Relaxed structures from a DFT study of these cases:
- the reaction benzotriazole → C6H5N3* (with its ring open) on bare Cu(111)
- the reaction benzotriazole → C6H4N3* + H* (by C-H scission) on bare Cu(111)
- benzotriazole adsorbed on bare Cu(111)
- the reaction benzotriazole → C6H4N3* + H* (by N-H scission) on bare Cu(111)

They can include metastable forms and reference structures, such as a clean host or a free molecule. Learned potentials proposed many of the starting structures, and made any amorphous part.

A slab (C6Cu64H5N3), relaxed in r2SCAN+rVV10 with the first 32 atoms held:
78
Lattice="10.07 0 0 -5.035 8.7209 0 0 0 27.5" pbc="T T F"
Cu 0 1.454 6
Cu 2.518 1.454 6
Cu 5.035 1.454 6
Cu 7.552 1.454 6
Cu -1.259 3.634 6
Cu 1.259 3.634 6
Cu 3.776 3.634 6
Cu 6.294 3.634 6
Cu -2.518 5.814 6
Cu 0 5.814 6
Cu 2.518 5.814 6
Cu 5.035 5.814 6
Cu -3.776 7.994 6
Cu -1.259 7.994 6
Cu 1.259 7.994 6
Cu 3.776 7.994 6
Cu 1.259 0.727 8.056
Cu 3.776 0.727 8.056
Cu 6.294 0.727 8.056
Cu 8.811 0.727 8.056
Cu 0 2.907 8.056
Cu 2.518 2.907 8.056
Cu 5.035 2.907 8.056
Cu 7.552 2.907 8.056
Cu -1.259 5.087 8.056
Cu 1.259 5.087 8.056
Cu 3.776 5.087 8.056
Cu 6.294 5.087 8.056
Cu -2.518 7.267 8.056
Cu 0 7.267 8.056
Cu 2.518 7.267 8.056
Cu 5.035 7.267 8.056
Cu 2.523 0.013 10.135
Cu 5.017 0 10.121
Cu 7.542 0.008 10.094
Cu 10.053 0.012 10.078
Cu 1.266 2.175 10.131
Cu 3.755 2.177 10.129
Cu 6.288 2.188 10.087
Cu 8.801 2.192 10.091
Cu -0.01 4.364 10.09
Cu 2.509 4.366 10.099
Cu 5.028 4.361 10.096
Cu 7.547 4.359 10.085
Cu 1.251 6.543 10.1
Cu 3.767 6.543 10.1
Cu 6.287 6.534 10.075
Cu -1.265 6.561 10.119
Cu -3.843 7.966 12.044
Cu -0.041 1.461 12.114
Cu 5.063 1.482 12.107
Cu 7.544 1.464 12.137
Cu -1.272 3.644 12.14
Cu 6.29 3.644 12.142
Cu 1.239 3.658 12.131
Cu 3.774 3.662 12.133
Cu -2.537 5.798 12.107
Cu -0.001 5.8 12.139
Cu 2.509 5.82 12.144
Cu 5.022 5.813 12.143
Cu 1.275 7.994 12.13
Cu 3.755 7.997 12.137
Cu -1.235 7.969 12.223
Cu 2.498 1.495 12.254
N 2.539 0.759 14.218
N -1.753 8.393 14.209
H 0.265 2.34 14.888
C 1.445 0.53 15.012
H -1.974 6.528 14.954
N -2.324 7.476 15.013
C 0.332 1.332 15.279
C -3.506 7.934 15.503
C 9.389 0.756 16.02
H 8.49 1.325 16.219
C 5.544 7.355 16.255
C 4.441 8.152 16.492
H 5.596 6.331 16.6
H 3.605 7.74 17.042

A slab (C6Cu64H5N3), relaxed in r2SCAN+rVV10 with the first 32 atoms held:
78
Lattice="10.07 0 0 -5.035 8.7209 0 0 0 27.5" pbc="T T F"
Cu 0 1.454 6
Cu 2.518 1.454 6
Cu 5.035 1.454 6
Cu 7.552 1.454 6
Cu -1.259 3.634 6
Cu 1.259 3.634 6
Cu 3.776 3.634 6
Cu 6.294 3.634 6
Cu -2.518 5.814 6
Cu 0 5.814 6
Cu 2.518 5.814 6
Cu 5.035 5.814 6
Cu -3.776 7.994 6
Cu -1.259 7.994 6
Cu 1.259 7.994 6
Cu 3.776 7.994 6
Cu 1.259 0.727 8.056
Cu 3.776 0.727 8.056
Cu 6.294 0.727 8.056
Cu 8.811 0.727 8.056
Cu 0 2.907 8.056
Cu 2.518 2.907 8.056
Cu 5.035 2.907 8.056
Cu 7.552 2.907 8.056
Cu -1.259 5.087 8.056
Cu 1.259 5.087 8.056
Cu 3.776 5.087 8.056
Cu 6.294 5.087 8.056
Cu -2.518 7.267 8.056
Cu 0 7.267 8.056
Cu 2.518 7.267 8.056
Cu 5.035 7.267 8.056
Cu 2.519 0.008 10.149
Cu 7.546 0.007 10.094
Cu 10.06 0.008 10.092
Cu -1.264 2.19 10.092
Cu 1.26 2.178 10.124
Cu 3.751 2.18 10.106
Cu 6.297 2.191 10.075
Cu -2.521 4.366 10.094
Cu -0.011 4.364 10.09
Cu 2.505 4.367 10.093
Cu 5.031 4.365 10.091
Cu 1.252 6.541 10.097
Cu 3.768 6.543 10.102
Cu 6.286 6.54 10.094
Cu -1.269 6.563 10.133
Cu -0.02 8.712 10.112
Cu -0.037 1.458 12.128
Cu 5.072 1.488 12.051
Cu 7.547 1.463 12.135
Cu -1.269 3.639 12.138
Cu 6.286 3.642 12.139
Cu 1.241 3.661 12.138
Cu 3.77 3.663 12.113
Cu -2.542 5.798 12.132
Cu 0.002 5.8 12.132
Cu 2.512 5.815 12.148
Cu 5.018 5.811 12.147
Cu -3.83 7.973 12.104
Cu 1.278 7.989 12.115
Cu 3.761 7.996 12.142
Cu 2.477 1.495 12.221
Cu -1.255 7.96 12.25
N 2.983 1.053 14.19
N -1.31 8.686 14.199
H 0.922 7.075 14.93
H 3.154 2.884 15.029
C 4.77 0.158 15.065
N 3.506 1.936 15.062
C 0.825 8.061 15.37
C 4.652 1.451 15.608
C 1.777 8.591 16.217
C 5.611 1.985 16.466
H 2.655 8.005 16.46
C 6.69 1.168 16.751
H 5.533 2.988 16.863
H 7.476 1.543 17.394

A slab (C6Cu64H5N3), relaxed in r2SCAN+rVV10 with the first 32 atoms held:
78
Lattice="10.07 0 0 -5.035 8.7209 0 0 0 27.5" pbc="T T F"
Cu 0 1.454 6
Cu 2.518 1.454 6
Cu 5.035 1.454 6
Cu 7.552 1.454 6
Cu -1.259 3.634 6
Cu 1.259 3.634 6
Cu 3.776 3.634 6
Cu 6.294 3.634 6
Cu -2.518 5.814 6
Cu 0 5.814 6
Cu 2.518 5.814 6
Cu 5.035 5.814 6
Cu -3.776 7.994 6
Cu -1.259 7.994 6
Cu 1.259 7.994 6
Cu 3.776 7.994 6
Cu 1.259 0.727 8.056
Cu 3.776 0.727 8.056
Cu 6.294 0.727 8.056
Cu 8.811 0.727 8.056
Cu 0 2.907 8.056
Cu 2.518 2.907 8.056
Cu 5.035 2.907 8.056
Cu 7.552 2.907 8.056
Cu -1.259 5.087 8.056
Cu 1.259 5.087 8.056
Cu 3.776 5.087 8.056
Cu 6.294 5.087 8.056
Cu -2.518 7.267 8.056
Cu 0 7.267 8.056
Cu 2.518 7.267 8.056
Cu 5.035 7.267 8.056
Cu 2.508 0.01 10.098
Cu 5.032 0.009 10.1
Cu 7.548 0.005 10.098
Cu 10.058 0.006 10.092
Cu 1.25 2.184 10.101
Cu 3.768 2.184 10.113
Cu 6.285 2.183 10.105
Cu 8.801 2.184 10.095
Cu -0.008 4.366 10.105
Cu 2.51 4.365 10.101
Cu 5.026 4.365 10.1
Cu 7.543 4.364 10.103
Cu -1.266 6.538 10.111
Cu 1.25 6.543 10.104
Cu 3.768 6.548 10.097
Cu 6.286 6.542 10.098
Cu -0.017 1.458 12.136
Cu 2.498 1.468 12.15
Cu 7.545 1.458 12.144
Cu -1.27 3.631 12.131
Cu 1.25 3.638 12.134
Cu 3.766 3.648 12.141
Cu 6.279 3.636 12.135
Cu -2.539 5.815 12.148
Cu 2.517 5.82 12.135
Cu 5.02 5.822 12.138
Cu -3.796 8.001 12.111
Cu -1.266 8.003 12.1
Cu 1.261 8.001 12.126
Cu 3.77 8.001 12.145
Cu 5.027 1.462 12.157
Cu 0 5.814 12.156
N 3.933 0.653 15.07
N 2.688 1 15.088
H 0.645 5.082 15.109
C -0.181 5.784 15.125
C 0.075 7.144 15.103
H 1.084 7.538 15.066
C -1.031 8.002 15.126
H -4.113 8.691 15.089
H -1.651 4.209 15.18
C -1.5 5.282 15.175
H 6.458 5.72 15.243
C -2.605 6.116 15.206
C -2.34 7.488 15.187
N -3.111 8.604 15.183

A slab (C6Cu64H5N3), relaxed in r2SCAN+rVV10 with the first 32 atoms held:
78
Lattice="10.07 0 0 -5.035 8.7209 0 0 0 27.5" pbc="T T F"
Cu 0 1.454 6
Cu 2.518 1.454 6
Cu 5.035 1.454 6
Cu 7.552 1.454 6
Cu -1.259 3.634 6
Cu 1.259 3.634 6
Cu 3.776 3.634 6
Cu 6.294 3.634 6
Cu -2.518 5.814 6
Cu 0 5.814 6
Cu 2.518 5.814 6
Cu 5.035 5.814 6
Cu -3.776 7.994 6
Cu -1.259 7.994 6
Cu 1.259 7.994 6
Cu 3.776 7.994 6
Cu 1.259 0.727 8.056
Cu 3.776 0.727 8.056
Cu 6.294 0.727 8.056
Cu 8.811 0.727 8.056
Cu 0 2.907 8.056
Cu 2.518 2.907 8.056
Cu 5.035 2.907 8.056
Cu 7.552 2.907 8.056
Cu -1.259 5.087 8.056
Cu 1.259 5.087 8.056
Cu 3.776 5.087 8.056
Cu 6.294 5.087 8.056
Cu -2.518 7.267 8.056
Cu 0 7.267 8.056
Cu 2.518 7.267 8.056
Cu 5.035 7.267 8.056
Cu 2.506 0.005 10.096
Cu 5.026 0.006 10.101
Cu 7.549 0.004 10.096
Cu 10.064 0 10.087
Cu -1.266 2.196 10.122
Cu 1.25 2.2 10.129
Cu 3.769 2.184 10.099
Cu 6.284 2.186 10.1
Cu -0.007 4.349 10.135
Cu -2.513 4.357 10.12
Cu 2.493 4.356 10.13
Cu 5.027 4.367 10.09
Cu -1.277 6.549 10.077
Cu 1.262 6.549 10.079
Cu 3.776 6.544 10.091
Cu 6.28 6.546 10.086
Cu -0.011 5.885 12.046
Cu -0.009 1.415 12.107
Cu 2.524 1.44 12.135
Cu 7.525 1.44 12.129
Cu 5.025 1.457 12.146
Cu 3.787 3.637 12.132
Cu 6.261 3.642 12.139
Cu -2.542 5.841 12.11
Cu 2.525 5.843 12.112
Cu 5.031 5.82 12.14
Cu -3.785 7.992 12.142
Cu -1.273 8.006 12.144
Cu 1.252 8.009 12.14
Cu 3.769 7.996 12.138
Cu -1.314 3.628 12.221
Cu 1.287 3.63 12.255
N -0.686 3.863 14.202
N 0.627 3.961 14.215
H 3.133 5.117 14.92
N -1.195 4.796 15.028
H -2.191 4.969 14.972
C 0.976 5 15.04
C 2.227 5.551 15.327
C -0.206 5.572 15.545
C 2.237 6.688 16.109
C -0.197 6.719 16.336
H 3.18 7.17 16.331
C 1.047 7.262 16.599
H -1.109 7.177 16.695
H 1.109 8.169 17.186

A slab (C6Cu64H5N3), relaxed in r2SCAN+rVV10 with the first 32 atoms held:
78
Lattice="10.07 0 0 -5.035 8.7209 0 0 0 27.5" pbc="T T F"
Cu 0 1.454 6
Cu 2.518 1.454 6
Cu 5.035 1.454 6
Cu 7.552 1.454 6
Cu -1.259 3.634 6
Cu 1.259 3.634 6
Cu 3.776 3.634 6
Cu 6.294 3.634 6
Cu -2.518 5.814 6
Cu 0 5.814 6
Cu 2.518 5.814 6
Cu 5.035 5.814 6
Cu -3.776 7.994 6
Cu -1.259 7.994 6
Cu 1.259 7.994 6
Cu 3.776 7.994 6
Cu 1.259 0.727 8.056
Cu 3.776 0.727 8.056
Cu 6.294 0.727 8.056
Cu 8.811 0.727 8.056
Cu 0 2.907 8.056
Cu 2.518 2.907 8.056
Cu 5.035 2.907 8.056
Cu 7.552 2.907 8.056
Cu -1.259 5.087 8.056
Cu 1.259 5.087 8.056
Cu 3.776 5.087 8.056
Cu 6.294 5.087 8.056
Cu -2.518 7.267 8.056
Cu 0 7.267 8.056
Cu 2.518 7.267 8.056
Cu 5.035 7.267 8.056
Cu 2.51 0.005 10.1
Cu 5.026 0.004 10.1
Cu 7.544 0.006 10.105
Cu 10.063 0.004 10.103
Cu 1.25 2.181 10.098
Cu 3.768 2.187 10.096
Cu 6.286 2.183 10.105
Cu 8.802 2.177 10.113
Cu -0.007 4.37 10.097
Cu 2.513 4.366 10.092
Cu 5.023 4.365 10.098
Cu 7.54 4.369 10.099
Cu -1.268 6.545 10.111
Cu 1.252 6.544 10.099
Cu 3.77 6.544 10.095
Cu 6.285 6.543 10.104
Cu 2.513 1.46 12.136
Cu 5.015 1.459 12.134
Cu -1.272 3.644 12.102
Cu 1.258 3.641 12.112
Cu 3.763 3.64 12.145
Cu 6.272 3.641 12.127
Cu -0.003 5.826 12.146
Cu 2.513 5.818 12.136
Cu 5.022 5.817 12.144
Cu -3.78 7.995 12.134
Cu -1.27 8.006 12.141
Cu 1.245 7.996 12.131
Cu 3.767 7.99 12.128
Cu 0.002 1.453 12.15
Cu 7.531 1.453 12.159
Cu -2.531 5.822 12.154
H 6.93 0.689 15.075
C 9.075 0.885 15.121
C 7.756 1.39 15.098
C 7.503 2.751 15.113
H 6.495 3.146 15.095
C -1.46 3.606 15.149
H 1.623 4.293 15.114
N -1.387 4.979 15.137
H 4.19 8.533 15.102
H 1.12 1.319 15.183
C 0.113 1.717 15.163
C -0.151 3.09 15.182
N 0.622 4.204 15.206
N -0.142 5.325 15.157

A slab (C6Cu64H5N3), relaxed in r2SCAN+rVV10 with the first 32 atoms held:
78
Lattice="10.07 0 0 -5.035 8.7209 0 0 0 27.5" pbc="T T F"
Cu 0 1.454 6
Cu 2.518 1.454 6
Cu 5.035 1.454 6
Cu 7.552 1.454 6
Cu -1.259 3.634 6
Cu 1.259 3.634 6
Cu 3.776 3.634 6
Cu 6.294 3.634 6
Cu -2.518 5.814 6
Cu 0 5.814 6
Cu 2.518 5.814 6
Cu 5.035 5.814 6
Cu -3.776 7.994 6
Cu -1.259 7.994 6
Cu 1.259 7.994 6
Cu 3.776 7.994 6
Cu 1.259 0.727 8.056
Cu 3.776 0.727 8.056
Cu 6.294 0.727 8.056
Cu 8.811 0.727 8.056
Cu 0 2.907 8.056
Cu 2.518 2.907 8.056
Cu 5.035 2.907 8.056
Cu 7.552 2.907 8.056
Cu -1.259 5.087 8.056
Cu 1.259 5.087 8.056
Cu 3.776 5.087 8.056
Cu 6.294 5.087 8.056
Cu -2.518 7.267 8.056
Cu 0 7.267 8.056
Cu 2.518 7.267 8.056
Cu 5.035 7.267 8.056
Cu 2.52 0 10.124
Cu 10.062 0.008 10.09
Cu 1.248 2.18 10.092
Cu 3.765 2.186 10.093
Cu 6.29 2.187 10.094
Cu 8.804 2.181 10.094
Cu -0.008 4.352 10.074
Cu 2.508 4.363 10.094
Cu 5.028 4.367 10.102
Cu 7.546 4.362 10.091
Cu 3.773 6.547 10.097
Cu 6.282 6.548 10.092
Cu -1.271 6.563 10.105
Cu 1.257 6.564 10.112
Cu -0.006 8.716 10.149
Cu 2.493 8.719 10.134
Cu -0.011 5.764 12.048
Cu -0.01 1.46 12.138
Cu 2.495 1.482 12.128
Cu 5.027 1.512 12.105
Cu 7.554 1.483 12.132
Cu -1.27 3.637 12.14
Cu 1.248 3.633 12.135
Cu 3.767 3.647 12.143
Cu 6.288 3.651 12.148
Cu -2.546 5.806 12.11
Cu 2.531 5.801 12.115
Cu 5.032 5.819 12.149
Cu -3.808 7.997 12.137
Cu 3.788 7.999 12.132
Cu -1.311 8.01 12.221
Cu 1.287 8.009 12.254
N 0.629 7.69 14.211
N -0.684 7.793 14.198
H 3.133 6.531 14.919
H -2.191 6.699 14.982
C 0.976 6.655 15.04
N -1.195 6.868 15.033
C 2.226 6.101 15.329
C -0.207 6.09 15.551
C 2.233 4.969 16.118
H 3.175 4.486 16.343
C -0.201 4.948 16.349
C 1.041 4.402 16.613
H -1.114 4.496 16.712
H 1.101 3.497 17.205

A slab (C6Cu64H5N3), relaxed in r2SCAN+rVV10 with the first 32 atoms held:
78
Lattice="10.07 0 0 -5.035 8.7209 0 0 0 27.5" pbc="T T F"
Cu 0 1.454 6
Cu 2.518 1.454 6
Cu 5.035 1.454 6
Cu 7.552 1.454 6
Cu -1.259 3.634 6
Cu 1.259 3.634 6
Cu 3.776 3.634 6
Cu 6.294 3.634 6
Cu -2.518 5.814 6
Cu 0 5.814 6
Cu 2.518 5.814 6
Cu 5.035 5.814 6
Cu -3.776 7.994 6
Cu -1.259 7.994 6
Cu 1.259 7.994 6
Cu 3.776 7.994 6
Cu 1.259 0.727 8.056
Cu 3.776 0.727 8.056
Cu 6.294 0.727 8.056
Cu 8.811 0.727 8.056
Cu 0 2.907 8.056
Cu 2.518 2.907 8.056
Cu 5.035 2.907 8.056
Cu 7.552 2.907 8.056
Cu -1.259 5.087 8.056
Cu 1.259 5.087 8.056
Cu 3.776 5.087 8.056
Cu 6.294 5.087 8.056
Cu -2.518 7.267 8.056
Cu 0 7.267 8.056
Cu 2.518 7.267 8.056
Cu 5.035 7.267 8.056
Cu 2.501 0.025 10.128
Cu 5.029 0.003 10.09
Cu 7.551 0.002 10.094
Cu -1.261 2.184 10.082
Cu 1.275 2.164 10.126
Cu 3.767 2.177 10.14
Cu 6.288 2.183 10.091
Cu 5.009 4.348 10.121
Cu -0.01 4.362 10.072
Cu 2.524 4.353 10.109
Cu 7.542 4.368 10.078
Cu 1.252 6.539 10.087
Cu 3.768 6.539 10.095
Cu -3.781 6.562 10.115
Cu -1.271 6.554 10.093
Cu -5.028 8.708 10.129
Cu 5.123 1.43 12.116
Cu -0.042 1.47 12.118
Cu 7.575 1.45 12.13
Cu -1.271 3.639 12.125
Cu 6.315 3.638 12.11
Cu 1.193 3.664 12.08
Cu -2.524 5.782 12.11
Cu -0.008 5.811 12.12
Cu 2.496 5.826 12.124
Cu 5.016 5.815 12.123
Cu -1.214 7.982 12.114
Cu 1.275 7.974 12.129
Cu 3.749 7.987 12.141
Cu 3.781 3.677 12.23
Cu 2.5 1.484 12.31
Cu -3.86 7.968 12.262
N -2.527 8.511 13.51
N 3.268 2.598 13.804
H 2.586 3.03 14.421
C 4.254 1.889 14.539
H 5.607 3.542 14.6
N -2.174 8.585 14.702
C 5.469 2.501 14.884
C 4.051 0.556 14.993
C 6.461 1.821 15.581
C -0.004 8.617 15.734
H 7.399 2.318 15.795
C 6.243 0.513 16
H -0.201 7.602 16.055
H 1.982 8.695 16.532

A slab (C6Cu64H5N3), relaxed in r2SCAN+rVV10 with the first 32 atoms held:
78
Lattice="10.07 0 0 -5.035 8.7209 0 0 0 27.5" pbc="T T F"
Cu 0 1.454 6
Cu 2.518 1.454 6
Cu 5.035 1.454 6
Cu 7.552 1.454 6
Cu -1.259 3.634 6
Cu 1.259 3.634 6
Cu 3.776 3.634 6
Cu 6.294 3.634 6
Cu -2.518 5.814 6
Cu 0 5.814 6
Cu 2.518 5.814 6
Cu 5.035 5.814 6
Cu -3.776 7.994 6
Cu -1.259 7.994 6
Cu 1.259 7.994 6
Cu 3.776 7.994 6
Cu 1.259 0.727 8.056
Cu 3.776 0.727 8.056
Cu 6.294 0.727 8.056
Cu 8.811 0.727 8.056
Cu 0 2.907 8.056
Cu 2.518 2.907 8.056
Cu 5.035 2.907 8.056
Cu 7.552 2.907 8.056
Cu -1.259 5.087 8.056
Cu 1.259 5.087 8.056
Cu 3.776 5.087 8.056
Cu 6.294 5.087 8.056
Cu -2.518 7.267 8.056
Cu 0 7.267 8.056
Cu 2.518 7.267 8.056
Cu 5.035 7.267 8.056
Cu -0.004 0.012 10.134
Cu 5.017 0 10.105
Cu 7.544 0.006 10.085
Cu -1.258 2.185 10.081
Cu 1.273 2.168 10.119
Cu 3.763 2.178 10.102
Cu 6.296 2.19 10.078
Cu -2.499 4.357 10.109
Cu -0.005 4.366 10.085
Cu 2.493 4.354 10.116
Cu 5.033 4.362 10.08
Cu 1.253 6.542 10.095
Cu 3.768 6.541 10.096
Cu -1.271 6.569 10.123
Cu 6.278 6.553 10.11
Cu -2.541 8.715 10.14
Cu 5.092 1.495 12.09
Cu 7.542 1.453 12.116
Cu 3.776 3.648 12.12
Cu 6.298 3.645 12.123
Cu -2.523 5.792 12.112
Cu -0.005 5.834 12.121
Cu 2.494 5.809 12.136
Cu 4.99 5.775 12.121
Cu 1.258 7.997 12.13
Cu 3.71 7.986 12.121
Cu -0.03 1.472 12.162
Cu 2.569 1.485 12.184
Cu -1.259 3.639 12.188
Cu 1.249 3.642 12.181
Cu -3.903 7.925 12.192
Cu -1.221 8.013 12.199
H 0.005 2.899 13.125
N 2.937 0.284 13.829
N -3.28 8.309 14.011
H 5.256 1.654 14.859
C 3.4 0.55 15.088
N -3.578 8.124 15.251
C 4.536 1.22 15.545
C -2.575 8.71 15.978
C 4.692 1.303 16.914
H 5.559 1.814 17.316
C 2.632 0.08 17.362
C 3.757 0.742 17.809
H -3.125 8.368 18.041
H 3.932 0.838 18.873

A slab (C6Cu64H5N3), relaxed in r2SCAN+rVV10 with the first 32 atoms held:
78
Lattice="10.07 0 0 -5.035 8.7209 0 0 0 27.5" pbc="T T F"
Cu 0 1.454 6
Cu 2.518 1.454 6
Cu 5.035 1.454 6
Cu 7.552 1.454 6
Cu -1.259 3.634 6
Cu 1.259 3.634 6
Cu 3.776 3.634 6
Cu 6.294 3.634 6
Cu -2.518 5.814 6
Cu 0 5.814 6
Cu 2.518 5.814 6
Cu 5.035 5.814 6
Cu -3.776 7.994 6
Cu -1.259 7.994 6
Cu 1.259 7.994 6
Cu 3.776 7.994 6
Cu 1.259 0.727 8.056
Cu 3.776 0.727 8.056
Cu 6.294 0.727 8.056
Cu 8.811 0.727 8.056
Cu 0 2.907 8.056
Cu 2.518 2.907 8.056
Cu 5.035 2.907 8.056
Cu 7.552 2.907 8.056
Cu -1.259 5.087 8.056
Cu 1.259 5.087 8.056
Cu 3.776 5.087 8.056
Cu 6.294 5.087 8.056
Cu -2.518 7.267 8.056
Cu 0 7.267 8.056
Cu 2.518 7.267 8.056
Cu 5.035 7.267 8.056
Cu -0.003 0.017 10.117
Cu 5.023 0.003 10.095
Cu 7.552 0.001 10.104
Cu 1.265 2.169 10.126
Cu 3.76 2.174 10.115
Cu 6.289 2.188 10.085
Cu 8.811 2.177 10.095
Cu -2.504 4.354 10.114
Cu -0.008 4.367 10.08
Cu 2.495 4.352 10.111
Cu 5.034 4.364 10.078
Cu -1.272 6.544 10.092
Cu 1.251 6.543 10.092
Cu -3.783 6.564 10.107
Cu 3.777 6.55 10.097
Cu 2.49 0.006 10.152
Cu 5.068 1.456 12.116
Cu 7.523 1.457 12.122
Cu 6.292 3.638 12.125
Cu 3.786 3.669 12.112
Cu -2.518 5.808 12.122
Cu -0.008 5.837 12.124
Cu 2.503 5.822 12.123
Cu 5.021 5.784 12.105
Cu -1.248 7.977 12.116
Cu 1.251 7.995 12.14
Cu 3.74 8.001 12.14
Cu -0.038 1.461 12.185
Cu 2.587 1.488 12.211
Cu -1.269 3.64 12.186
Cu 1.236 3.668 12.16
Cu -3.837 7.956 12.23
H -0.024 2.938 13.116
C -4.366 8.347 14.076
N 2.384 1.439 14.188
H 4.189 6.896 14.574
C 1.433 0.609 14.73
C 4.827 7.691 14.951
N 2.881 2.219 15.095
C 1.35 0.917 16.094
N 2.269 1.913 16.252
C 4.729 7.997 16.323
C 0.462 0.252 16.936
H 4.016 7.441 16.922
H 2.531 2.426 17.077
H 0.373 0.477 17.991
